Relaxed surfaces of Sc3AlSi2 (Cmcm)

Miller indices refer to the conventional cell with roughly a = 4.0 Å, b = 10.1 Å, c = 11.3 Å. A slab's termination, or an adsorbate's site, needn't be the most stable one. Unless it was free, the lattice is the bulk crystal's, which may come from another functional.

A (113) slab (8 Al, 24 Sc and 16 Si atoms), relaxed in r2SCAN:
48
Lattice="5.4226 0 0 -0.9535 15.9065 0 0 0 23.7852" pbc="T T F"
Si -0.056 1.727 7.427
Al 1.421 6.981 7.366
Si 2.929 12.305 7.488
Sc 1.314 4.145 7.621
Sc 4.176 14.922 7.695
Sc 2.816 9.614 7.853
Si 4.033 3.554 8.249
Sc 0.146 11.65 8.215
Al 1.484 14.19 8.201
Sc 2.608 1.171 8.27
Sc 4.137 6.404 8.289
Si 0.085 8.854 8.322
Al 0.062 4.474 10.117
Si 2.92 15.093 10.11
Sc 5.297 1.619 10.194
Si 1.428 9.799 10.171
Sc 1.354 7.064 10.345
Sc 2.695 12.318 10.283
Sc 2.721 3.745 10.824
Sc 4.096 9.008 10.81
Sc 0.164 14.435 10.89
Si 2.489 0.945 11.003
Si 3.965 6.249 11.032
Al -0.09 11.574 11.05
Al 4.023 1.839 12.735
Si -0.032 7.165 12.753
Si 1.443 12.468 12.782
Sc 2.816 14.885 12.895
Sc -0.163 4.405 12.975
Sc 1.212 9.669 12.961
Sc 2.579 6.349 13.441
Sc 1.238 1.095 13.502
Si 2.505 3.615 13.614
Sc 4.059 11.794 13.591
Al 3.871 8.939 13.668
Si 0.06 14.227 13.675
Si 3.848 4.559 15.463
Sc -0.204 7.009 15.496
Si -0.1 9.86 15.537
Sc 1.325 12.242 15.515
Sc 3.787 1.763 15.57
Al 1.496 15.13 15.585
Sc 1.117 3.799 15.933
Sc 4.226 14.397 16.09
Sc 2.619 9.268 16.164
Si 1.003 1.108 16.297
Al 2.512 6.432 16.419
Si 3.988 11.686 16.359

A (010) slab (6 Al, 18 Sc and 12 Si atoms), relaxed in r2SCAN:
36
Lattice="4.0195 0 0 0 11.2953 0 0 0 27.8656" pbc="T T F"
Sc 0 6.486 7.601
Sc 0 10.457 7.601
Sc 0 2.824 7.714
Al 2.01 8.471 7.905
Si 2.01 0.961 8.11
Si 2.01 4.687 8.11
Si 2.01 6.603 9.634
Si 2.01 10.34 9.634
Al 2.01 2.824 9.814
Sc 0 8.471 10.193
Sc 0 0.845 10.358
Sc 0 4.803 10.358
Sc 2.01 6.485 12.476
Sc 2.01 10.458 12.476
Sc 2.01 2.824 12.642
Al 0 8.471 13.026
Si 0 0.949 13.183
Si 0 4.699 13.183
Si 0 6.597 14.683
Si 0 10.346 14.683
Al 0 2.824 14.839
Sc 2.01 8.471 15.223
Sc 2.01 0.838 15.389
Sc 2.01 4.81 15.389
Sc 0 6.492 17.507
Sc 0 10.451 17.507
Sc 0 2.824 17.673
Al 2.01 8.471 18.052
Si 2.01 0.955 18.231
Si 2.01 4.693 18.231
Si 2.01 6.608 19.756
Si 2.01 10.335 19.756
Al 2.01 2.824 19.96
Sc 0 8.471 20.151
Sc 0 0.838 20.265
Sc 0 4.81 20.265

A (133) slab (10 Al, 30 Sc and 20 Si atoms), relaxed in r2SCAN:
60
Lattice="7.856 0 0 1.3984 13.6874 0 0 0 24.288" pbc="T T F"
Sc 7.009 10.545 7.621
Sc 0.917 1.65 7.682
Sc 3.941 6.085 7.704
Al 8.883 12.751 7.71
Al 6.807 5.726 7.794
Si 1.906 10.389 7.815
Si 3.635 1.267 7.869
Si 2.85 3.53 7.923
Si 5.908 8.055 7.921
Sc 5.584 3.203 8.302
Sc 3.808 12.553 8.275
Sc 0.84 7.969 8.489
Sc 3.843 9.193 9.48
Sc 5.532 0.194 9.647
Sc 0.866 4.649 9.657
Si 7.506 2.139 10.025
Si 2.743 6.701 10.041
Si 6.754 9.037 10.012
Al 5.702 11.314 9.97
Si 1.997 13.599 9.964
Al 3.79 4.416 10.074
Sc 8.68 11.096 10.319
Sc 2.631 1.823 10.402
Sc 5.709 6.538 10.476
Sc 8.628 7.746 11.739
Sc 5.653 3.204 11.84
Sc 3.847 12.487 11.838
Si 3.701 7.586 12.104
Al 2.673 9.86 12.097
Si 6.763 12.139 12.087
Si 4.466 0.682 12.201
Al 0.699 2.961 12.191
Si 7.528 5.235 12.184
Sc 5.575 9.616 12.448
Sc 7.382 0.334 12.45
Sc 2.601 5.075 12.549
Sc 5.52 6.283 13.812
Sc 8.598 10.998 13.886
Sc 2.549 1.725 13.969
Si 0.63 6.12 14.247
Al 7.439 8.405 14.214
Al 5.527 1.507 14.318
Si 4.475 3.784 14.276
Si 3.723 10.682 14.263
Si 2.774 12.91 14.324
Sc 2.506 8.172 14.631
Sc 5.697 12.627 14.641
Sc 7.386 3.628 14.808
Sc 2.533 4.852 15.799
Sc 7.421 0.268 16.013
Sc 5.645 9.618 15.986
Si 5.321 4.766 16.367
Si 8.378 9.291 16.365
Si 7.594 11.553 16.42
Si 1.467 2.432 16.473
Al 4.422 7.095 16.494
Al 2.346 0.07 16.578
Sc 7.288 6.736 16.585
Sc 2.456 11.171 16.606
Sc 4.22 2.275 16.667

A (114) slab (10 Al, 30 Sc and 20 Si atoms), relaxed in r2SCAN with the first 24 atoms held:
60
Lattice="5.4226 0 0 0.5362 18.7237 0 0 0 26.217" pbc="T T F"
Si 3.974 2.712 11.122
Sc 2.833 8.857 11.316
Sc 4.214 5.495 11.372
Si 2.938 11.626 11.46
Si 5.464 7.956 11.866
Sc 5.569 10.726 12.011
Sc 4.188 14.088 11.954
Si 4.428 16.87 12.205
Al 1.402 13.248 12.589
Sc 5.276 0.509 12.657
Sc 1.636 16.096 12.921
Al 5.51 3.357 12.99
Si 3.021 18.459 13.374
Sc 2.724 2.518 13.624
Sc 1.343 5.879 13.568
Si 1.449 8.649 13.713
Si 3.974 4.979 14.118
Sc 2.698 11.11 14.206
Sc 4.079 7.749 14.263
Si 2.938 13.893 14.457
Al 5.335 10.271 14.841
Sc 4.323 16.256 14.91
Al 4.02 0.38 15.242
Sc 5.569 13.119 15.173
Sc 1.233 1.308 7.671
Si 1.404 3.978 7.689
Al 3.969 0.287 8.001
Sc 2.793 6.325 8.222
Al 2.911 9.173 8.342
Sc 4.06 3.239 8.451
Si 5.5 5.652 8.776
Sc 5.627 8.477 9.176
Sc 4.314 11.737 9.156
Si 4.42 14.458 9.185
Si 1.577 10.913 9.526
Sc 5.692 17.006 9.728
Sc 1.653 13.709 9.792
Si 5.332 1.065 9.96
Al 2.995 16.237 10.151
Sc 1.348 3.47 10.426
Sc 2.602 0.38 10.68
Al 1.551 6.311 10.735
Si 1.56 15.496 15.625
Sc 5.233 2.907 15.805
Sc 1.76 18.262 15.859
Si 5.37 5.707 16.017
Si 2.486 2.027 16.344
Sc 1.288 8.111 16.401
Sc 2.667 4.799 16.57
Si 1.392 10.925 16.802
Sc 2.829 13.276 17.131
Al 4.014 7.415 17.23
Sc 4.108 10.246 17.363
Al 2.995 16.127 17.632
Si 5.489 12.602 17.897
Sc 5.721 15.316 18.03
Sc 4.302 18.673 18.03
Si 3.727 2.732 18.266
Sc 1.076 1.809 18.584
Si 1.522 17.861 18.633

A (114) slab (10 Al, 30 Sc and 20 Si atoms), relaxed in r2SCAN with the first 23 atoms held:
60
Lattice="5.4226 0 0 0.5362 18.7237 0 0 0 26.5447" pbc="T T F"
Sc 2.724 2.518 11.122
Si 1.449 8.649 11.21
Si 3.974 4.979 11.615
Sc 2.698 11.11 11.704
Sc 4.079 7.749 11.76
Si 2.938 13.893 11.954
Al 5.335 10.271 12.338
Sc 4.323 16.256 12.407
Al 4.02 0.38 12.739
Sc 5.569 13.119 12.671
Si 1.531 15.481 13.123
Sc 5.276 2.902 13.317
Sc 1.771 18.264 13.374
Si 5.381 5.672 13.462
Si 2.484 2.002 13.868
Sc 2.59 4.771 14.012
Sc 1.209 8.133 13.956
Si 1.449 10.916 14.206
Al 3.846 7.294 14.59
Sc 2.833 13.278 14.659
Sc 4.079 10.141 14.923
Al 3.067 16.126 14.991
Si 5.464 12.504 15.375
Si 0.058 1.015 7.536
Sc 1.369 3.373 7.998
Al 1.455 6.234 8.086
Sc 2.752 0.29 8.179
Si 4.082 2.686 8.524
Sc 4.159 5.52 8.922
Sc 2.829 8.782 8.899
Si 2.925 11.511 8.937
Si 5.515 7.952 9.274
Sc 5.573 10.746 9.546
Sc 4.168 14.045 9.548
Si 4.32 16.807 9.629
Al 1.473 13.259 9.953
Sc 5.295 0.506 10.203
Sc 1.64 16.107 10.435
Al 5.488 3.353 10.494
Si 3.047 18.425 10.853
Sc 1.354 5.896 11.05
Sc 4.324 18.648 15.543
Sc 5.71 15.292 15.607
Si 3.849 2.733 15.731
Si 1.573 17.761 16.088
Sc 1.097 1.775 16.213
Sc 5.157 5.105 16.167
Si 5.317 7.931 16.561
Sc 1.321 10.298 16.891
Al 2.417 4.314 17.095
Sc 2.594 7.241 17.085
Al 1.504 13.157 17.378
Si 3.978 9.613 17.643
Sc 4.232 12.344 17.794
Sc 2.844 15.682 17.782
Si 2.938 18.482 18.017
Sc 3.827 2.102 18.369
Si 5.493 14.933 18.376
Sc 5.638 17.683 18.416
Al 1.103 1.573 19.164

A (112) slab (8 Al, 24 Sc and 16 Si atoms), relaxed in r2SCAN:
48
Lattice="5.4226 0 0 -2.4432 13.54 0 0 0 27.3905" pbc="T T F"
Al -0.073 5.685 7.623
Sc 1.373 8.129 7.681
Si -1.341 7.713 8.248
Sc -0.164 2.989 8.489
Si 3.877 0.63 8.738
Sc 2.664 5.333 8.697
Si 2.549 2.56 9.229
Sc 1.199 11.608 9.552
Sc 1.108 0.237 9.71
Si 0.022 9.051 9.765
Al -1.529 10.963 10.14
Sc -0.099 6.392 10.555
Sc 2.614 8.37 10.612
Al 4.018 3.804 10.871
Si 2.503 5.711 11.4
Sc 3.812 1.008 11.497
Sc 1.245 3.231 11.72
Si -0.067 12.165 11.877
Si 0.999 0.525 12.443
Sc -0.299 9.466 12.507
Sc 2.599 11.653 12.737
Si 3.902 6.978 12.898
Al 2.336 8.87 13.419
Sc 3.781 4.325 13.694
Sc 1.105 6.286 13.697
Al 2.551 1.741 13.972
Si 0.985 3.633 14.492
Sc -0.156 12.498 14.654
Sc 5.186 1.145 14.884
Si -1.536 10.086 14.948
Si 2.51 11.986 15.514
Sc 3.641 7.38 15.67
Sc 1.074 9.603 15.894
Si 2.384 4.9 15.991
Al 0.868 6.807 16.519
Sc 2.272 2.241 16.779
Sc -0.437 4.219 16.835
Al -1.45 13.188 17.251
Si 4.864 1.56 17.625
Sc -1.645 10.374 17.68
Sc 1.245 12.543 17.838
Si 2.337 8.051 18.161
Sc 2.222 5.278 18.694
Si 1.009 9.981 18.652
Sc -0.372 7.622 18.902
Si 0.805 2.898 19.142
Sc 3.513 2.482 19.71
Al -0.464 4.926 19.767

A (153) slab (14 Al, 42 Sc and 28 Si atoms), relaxed in r2SCAN:
84
Lattice="11.2402 0 0 -0.46 12.5211 0 0 0 26.2553" pbc="T T F"
Sc 7.552 1.713 7.732
Sc 3.447 9.877 7.666
Sc -0.126 5.779 7.795
Al 5.513 11.868 7.811
Si 9.598 3.486 8.093
Si 1.963 7.605 8.051
Al 2.602 5.194 8.406
Si 6.055 9.492 8.425
Si 10.124 1.16 8.458
Sc 8.103 11.481 8.963
Sc 0.944 2.949 9.058
Sc 3.979 0.95 9.212
Sc 4.573 7.314 9.199
Sc -0.111 9.082 9.155
Sc 7.565 5 9.269
Al 1.804 11.183 9.499
Si 6 2.742 9.661
Si 9.563 6.898 9.676
Si 6.624 0.453 10.103
Si 2.542 8.828 10.125
Al 10.265 4.573 10.275
Sc 4.63 10.691 10.549
Sc 7.456 8.444 10.638
Sc 8.773 2.182 10.669
Sc 1.146 6.507 10.704
Sc 0.253 0.267 10.787
Sc 3.947 4.295 10.805
Al 9.517 10.369 11.12
Si 2.397 1.985 11.235
Si 5.994 6.149 11.251
Si 10.252 8.035 11.705
Si 2.582 12.208 11.672
Al 6.72 3.808 11.819
Sc 5.163 1.425 12.245
Sc 1.03 9.934 12.156
Sc 8.734 5.803 12.332
Sc 3.865 7.639 12.372
Sc 7.464 11.983 12.444
Sc 0.35 3.478 12.516
Al 5.909 9.588 12.83
Si 2.397 5.345 12.93
Si 10.044 1.189 12.959
Si 6.629 7.262 13.326
Si 10.223 11.418 13.296
Al 3.118 3.019 13.425
Sc 8.676 9.129 13.739
Sc 1.563 0.624 13.811
Sc 5.162 4.968 13.883
Sc 0.293 6.804 13.924
Sc 3.864 11.182 14.01
Sc 7.997 2.673 14.099
Al 2.307 8.8 14.436
Si 10.015 4.573 14.55
Si 6.445 0.4 14.583
Si 3.033 6.458 15.005
Si 6.63 10.623 15.02
Al 10.75 2.238 15.135
Sc 5.08 8.312 15.45
Sc 8.774 12.34 15.468
Sc 1.571 4.164 15.617
Sc 7.881 6.101 15.551
Sc 0.254 10.425 15.586
Sc 4.397 1.916 15.706
Al 10.002 8.034 15.981
Si 6.485 3.78 16.131
Si 2.403 12.155 16.152
Si 10.704 5.709 16.58
Si 3.027 9.865 16.594
Al 7.223 1.424 16.757
Sc 1.462 7.607 16.987
Sc 5.048 11.658 17.043
Sc 9.137 3.525 17.101
Sc 4.454 5.294 17.056
Sc 8.083 9.658 17.197
Sc 0.924 1.126 17.292
Si 2.972 3.116 17.83
Al 6.425 7.413 17.849
Si 10.143 11.447 17.797
Si 7.064 5.003 18.204
Si 10.669 9.122 18.162
Al 3.514 0.74 18.444
Sc 9.153 6.828 18.46
Sc 1.475 10.895 18.523
Sc 5.58 2.73 18.589

A (001) slab (2 Al, 6 Sc and 4 Si atoms), relaxed in r2SCAN with the first 4 atoms held:
12
Lattice="4.0195 0 0 2.0097 5.0365 0 0 0 24.3167" pbc="T T F"
Sc 4.019 1.446 11.115
Si 4.019 4.279 11.219
Al 2.01 0.896 13.098
Sc 2.01 3.735 13.098
Al 4.019 4.328 7.218
Sc 4.019 1.384 7.527
Si 2.01 0.722 9.29
Sc 2.01 3.597 9.412
Si 4.019 4.325 15.015
Sc 4.019 1.454 15.117
Sc 2.01 3.732 16.794
Si 2.01 0.663 16.96

A (223) slab (14 Al, 42 Sc and 28 Si atoms), relaxed in r2SCAN:
84
Lattice="5.4226 0 0 -0.9535 25.2145 0 0 0 26.5786" pbc="T T F"
Sc 1.163 2.051 7.651
Sc 4.327 18.82 7.68
Sc 2.89 10.543 7.848
Al 1.448 8.113 8.047
Si 2.956 16.565 8.11
Si 4.341 24.996 8.119
Al 3.896 1.864 8.281
Si 1.623 18.533 8.29
Si 0.174 10.185 8.46
Sc 0.17 16.326 9.131
Sc 1.59 24.654 9.073
Sc 4.173 7.879 9.192
Sc 1.355 5.566 9.269
Sc 2.702 14.147 9.269
Sc 4.282 22.592 9.319
Si -0.006 3.25 9.741
Al 2.987 20.084 9.707
Si 1.532 11.666 9.822
Al -0.028 13.603 9.926
Si 4.024 5.21 10.022
Si 1.519 22.066 10.022
Sc 4.124 11.1 10.732
Sc 0.22 19.574 10.692
Sc 5.14 0.67 10.803
Sc 2.588 2.858 10.751
Sc 2.864 17.365 10.778
Sc 1.407 9.124 10.915
Al 0.079 6.607 11.532
Si 1.428 15.037 11.481
Si 2.882 23.463 11.473
Al 2.336 0.204 11.797
Si 0.037 16.986 11.785
Si 4.006 8.575 11.85
Sc 0.122 22.894 12.312
Sc -0.132 3.904 12.431
Sc 2.729 6.136 12.398
Sc 4.094 14.631 12.397
Sc 1.211 12.44 12.472
Sc 2.803 20.911 12.494
Si 3.9 1.606 13.13
Al 1.576 18.405 13.127
Si -0.003 10.011 13.183
Si 2.476 3.539 13.449
Si 0.003 20.348 13.396
Al 3.847 11.955 13.451
Sc 1.085 1.242 14.147
Sc 2.62 9.448 14.085
Sc 4.212 17.92 14.107
Sc 1.329 15.729 14.182
Sc 2.694 24.224 14.181
Sc -0.122 7.466 14.267
Si 1.417 21.785 14.729
Al 4.04 4.941 14.781
Si -0.037 13.374 14.794
Al -0.079 23.752 15.047
Si 2.54 6.896 15.106
Si 3.994 15.322 15.098
Sc 4.016 21.236 15.664
Sc 3.788 2.288 15.828
Sc 1.237 4.475 15.775
Sc 2.559 12.995 15.8
Sc 1.299 19.259 15.846
Sc -0.22 10.786 15.886
Si 3.904 8.294 16.556
Si 1.398 25.149 16.556
Al 0.028 16.757 16.653
Si 0.959 1.896 16.838
Si 3.89 18.693 16.757
Al 2.436 10.276 16.872
Sc 1.141 7.768 17.26
Sc 2.721 16.213 17.31
Sc 4.067 24.794 17.309
Sc -0.17 14.034 17.447
Sc 1.25 22.481 17.387
Sc 3.832 5.706 17.505
Si -0.174 20.175 18.119
Al 2.481 3.282 18.298
Si 3.8 11.826 18.289
Si 1.081 5.364 18.459
Si 2.467 13.794 18.469
Al 3.975 22.246 18.532
Sc 2.533 19.817 18.731
Sc 5.213 3.094 18.928
Sc 1.095 11.539 18.899

A (116) slab (14 Al, 42 Sc and 28 Si atoms), relaxed in r2SCAN:
84
Lattice="5.4226 0 0 -1.907 25.0862 0 0 0 26.3628" pbc="T T F"
Sc 1.399 2.264 7.661
Sc 4.386 10.832 7.814
Sc 1.746 19.228 7.756
Si 4.141 1.512 7.931
Al -0.94 18.16 7.888
Si 1.735 9.877 7.955
Al 1.468 5.063 8.153
Si -0.948 13.464 8.247
Si 1.905 21.845 8.26
Sc 1.701 12.566 8.704
Sc 4.169 4.18 8.809
Sc -0.863 20.987 8.869
Sc 3.24 24.186 9.008
Sc 2.782 7.535 9.226
Sc 0.283 15.887 9.209
Al 3.008 15.032 9.471
Si 0.063 6.531 9.601
Si 0.545 23.289 9.591
Al 0.048 1.785 9.993
Si 2.976 10.216 9.978
Si 0.419 18.574 9.961
Sc 0.224 9.261 10.331
Sc 2.712 0.95 10.423
Sc 3.118 17.767 10.519
Sc 4.24 12.575 10.916
Sc 1.846 20.839 10.861
Sc 1.346 4.205 10.996
Si 3.978 3.243 11.408
Al 1.454 11.639 11.377
Si -0.938 19.987 11.425
Si 1.443 6.905 11.579
Si -1.019 15.297 11.595
Al 2.057 23.61 11.58
Sc 4.105 5.938 12.014
Sc -0.695 22.672 12.122
Sc 1.662 14.395 12.153
Sc 0.368 17.539 12.514
Sc 2.728 9.237 12.566
Sc 5.266 0.889 12.686
Al -0.058 8.312 13.001
Si 3.001 16.648 13.028
Si 0.566 25.008 13.028
Si -0.03 3.583 13.335
Si 2.958 11.943 13.335
Al 0.595 20.279 13.362
Sc 2.6 2.616 13.677
Sc 0.168 11.052 13.849
Sc 3.231 19.354 13.797
Sc 1.231 5.919 14.241
Sc 4.297 14.196 14.21
Sc 1.854 22.653 14.349
Al 3.902 4.982 14.783
Si 1.555 13.294 14.768
Si -0.906 21.686 14.784
Si 1.474 8.604 14.938
Si 3.888 0.262 14.955
Al -0.918 16.952 14.986
Sc 1.719 16.016 15.447
Sc -0.81 24.386 15.367
Sc 4.112 7.752 15.501
Sc 2.841 10.824 15.844
Sc 5.153 2.555 15.94
Sc 0.312 19.33 16.032
Al 2.395 1.72 16.37
Si 0.117 10.017 16.402
Si 2.983 18.375 16.385
Si -0.009 5.302 16.772
Si 0.473 22.06 16.762
Al 2.951 13.559 16.892
Sc 3.177 21.056 17.137
Sc 0.254 12.704 17.154
Sc 2.719 4.405 17.355
Sc 1.4 7.604 17.493
Sc 1.79 24.411 17.554
Sc -1.165 16.025 17.659
Si 4.054 6.746 18.103
Si 1.484 15.127 18.116
Al -0.932 23.528 18.21
Si 3.725 1.993 18.431
Si -1.199 18.714 18.408
Al 1.476 10.431 18.475
Sc 1.572 17.759 18.549
Sc 4.213 9.363 18.607
Sc 1.044 1.241 18.702

A (021) slab (6 Al, 18 Sc and 12 Si atoms), relaxed in r2SCAN:
36
Lattice="4.0195 0 0 2.0097 12.3673 0 0 0 28.0363" pbc="T T F"
Al 2.01 11.576 7.342
Sc 4.019 9.538 7.834
Si 4.019 1.583 8.209
Sc 2.01 3.289 8.209
Si 2.01 8.12 9.061
Sc 2.01 0.079 9.394
Sc 4.019 6.169 9.417
Si 2.01 10.473 9.68
Si 2.01 4.68 10.609
Sc 4.019 2.783 10.757
Sc 4.019 9.117 11.07
Al 2.01 7.075 11.369
Al 2.01 1.162 12.045
Sc 2.01 11.473 12.366
Sc 4.019 5.471 12.686
Si 2.01 3.557 12.805
Si 4.019 10.138 13.722
Sc 4.019 2.06 14.048
Sc 2.01 8.195 13.988
Si 2.01 0.117 14.314
Si 4.019 6.698 15.231
Sc 2.01 4.784 15.35
Sc 2.01 11.149 15.67
Al 4.019 9.093 15.991
Al 4.019 3.18 16.668
Sc 2.01 1.138 16.966
Sc 2.01 7.473 17.279
Si 4.019 5.576 17.427
Si 2.01 12.15 18.356
Sc 2.01 4.086 18.619
Sc 4.019 10.176 18.642
Si 4.019 2.136 18.975
Sc 4.019 6.966 19.827
Si 2.01 8.673 19.827
Sc 2.01 0.717 20.202
Al 2.01 11.046 20.694

A (110) slab (6 Al, 18 Sc and 12 Si atoms), relaxed in r2SCAN:
36
Lattice="5.4226 0 0 0 11.2953 0 0 0 25.1351" pbc="T T F"
Sc 1.228 2.824 7.712
Sc 1.366 6.507 7.791
Sc 1.366 10.436 7.791
Al 3.927 2.824 8.291
Si 4.032 6.527 8.456
Si 4.032 10.416 8.456
Al 5.411 8.471 9.139
Si 5.402 0.966 9.157
Si 5.402 4.681 9.157
Sc 2.585 0.896 10.181
Sc 2.585 4.752 10.181
Sc 2.662 8.471 10.185
Sc 5.133 2.824 11.179
Sc 5.277 6.47 11.217
Sc 5.277 10.473 11.217
Al 2.35 2.824 12.301
Si 2.481 6.587 12.281
Si 2.481 10.356 12.281
Al 4.026 8.471 12.834
Si 3.895 0.94 12.854
Si 3.895 4.708 12.854
Sc 1.099 0.822 13.918
Sc 1.099 4.825 13.918
Sc 1.243 8.471 13.956
Sc 3.714 2.824 14.95
Sc 3.791 6.543 14.954
Sc 3.791 10.4 14.954
Al 0.965 2.824 15.997
Si 0.974 6.614 15.978
Si 0.974 10.329 15.978
Si 2.345 0.879 16.679
Si 2.345 4.768 16.679
Al 2.45 8.471 16.844
Sc 5.011 0.859 17.344
Sc 5.011 4.789 17.344
Sc 5.149 8.471 17.423

A (115) slab (12 Al, 36 Sc and 24 Si atoms), relaxed in r2SCAN with the first 32 atoms held:
72
Lattice="5.4226 0 0 2.0259 21.8177 0 0 0 28.1384" pbc="T T F"
Si 3.892 1.306 11.745
Sc 4.079 8.795 11.727
Sc 2.833 11.942 11.788
Si 3.021 19.431 11.77
Sc 1.1 0.354 12.2
Si 5.464 11.098 12.421
Al 3.067 14.74 12.413
Sc 5.142 3.703 12.49
Al 2.356 2.803 13.035
Si 5.381 6.445 13.027
Sc 5.704 13.84 12.957
Sc 4.323 17.189 13.248
Sc 2.59 5.601 13.66
Sc 1.343 8.748 13.721
Si 1.531 16.237 13.703
Si 4.428 19.93 13.678
Sc 7.059 18.977 14.132
Al 1.577 11.546 14.345
Sc 3.652 0.509 14.423
Si 3.974 7.904 14.354
Sc 4.214 10.646 14.89
Si 3.892 3.251 14.96
Al 2.892 21.426 14.968
Sc 2.833 13.995 15.181
Sc 1.1 2.407 15.592
Si 5.464 13.043 15.635
Si 2.938 16.736 15.611
Sc 5.276 5.554 15.654
Sc 5.569 15.783 16.065
Si 2.484 4.71 16.286
Al 5.51 8.352 16.278
Sc 4.188 19.133 16.356
Sc 1.368 4.925 7.638
Si 4.146 3.962 7.855
Si 1.463 7.583 7.865
Sc 4.1 6.709 8.39
Sc 2.682 10.058 8.723
Al 5.408 9.209 9.033
Si 2.915 12.748 9.136
Sc 5.183 1.772 9.366
Si 2.601 0.734 9.809
Si 5.375 4.476 9.843
Sc 5.574 11.996 9.825
Sc 4.29 15.043 9.912
Sc 2.625 3.51 10.277
Al 4.373 17.852 10.347
Si 1.585 14.302 10.396
Sc 1.22 6.895 10.579
Al 3.844 5.982 11.132
Si 1.418 9.626 11.095
Sc 1.686 17.064 11.092
Sc 5.717 20.379 11.259
Sc 2.785 7.481 16.849
Si 2.412 0.062 16.856
Al 6.85 18.257 16.907
Sc 1.365 10.795 17.074
Sc 7.055 21.057 17.498
Sc 3.788 2.369 17.553
Si 4.052 9.962 17.583
Si 1.411 13.549 17.635
Sc 4.103 12.676 17.915
Si 1.052 1.568 18.198
Sc 2.78 15.944 18.233
Al 3.798 5.258 18.386
Sc 1.12 4.284 18.612
Si 2.905 18.723 18.92
Al 5.497 15.163 18.988
Sc 5.611 17.992 19.406
Sc 4.345 21.107 19.478
Al 2.402 2.225 20.218
Si 6.999 20.282 20.171
Sc 5.137 1.119 20.448

A (130) slab (8 Al, 24 Sc and 16 Si atoms), relaxed in r2SCAN:
48
Lattice="7.856 0 0 0 11.2953 0 0 0 24.0057" pbc="T T F"
Al 2.652 2.824 7.36
Si 2.764 6.564 7.615
Si 2.764 10.379 7.615
Sc 5.534 2.824 7.931
Sc 5.581 6.475 8.094
Sc 5.581 10.468 8.094
Sc 0.782 0.841 8.337
Sc 0.782 4.807 8.337
Sc 0.85 8.471 8.404
Si 3.653 0.975 8.761
Si 3.653 4.673 8.761
Al 3.733 8.471 8.813
Al 7.422 2.824 9.998
Si 7.507 6.596 10.095
Si 7.507 10.347 10.095
Sc 2.499 2.824 10.467
Sc 2.611 6.481 10.573
Sc 2.611 10.462 10.573
Sc 5.517 0.866 10.887
Sc 5.517 4.782 10.887
Sc 5.609 8.471 10.965
Si 0.596 0.942 11.288
Si 0.596 4.705 11.288
Al 0.706 8.471 11.37
Al 4.353 2.824 12.636
Si 4.463 6.59 12.718
Si 4.463 10.353 12.718
Sc 7.307 2.824 13.041
Sc 7.398 6.513 13.119
Sc 7.398 10.43 13.119
Sc 2.449 0.833 13.433
Sc 2.449 4.814 13.433
Sc 2.56 8.471 13.539
Si 5.408 0.949 13.911
Si 5.408 4.699 13.911
Al 5.493 8.471 14.007
Al 1.327 2.824 15.193
Si 1.406 6.622 15.245
Si 1.406 10.321 15.245
Sc 4.21 2.824 15.602
Sc 4.277 6.488 15.669
Sc 4.277 10.455 15.669
Sc 7.334 0.827 15.912
Sc 7.334 4.821 15.912
Sc 7.381 8.471 16.074
Si 2.295 0.916 16.391
Si 2.295 4.732 16.391
Al 2.407 8.471 16.646
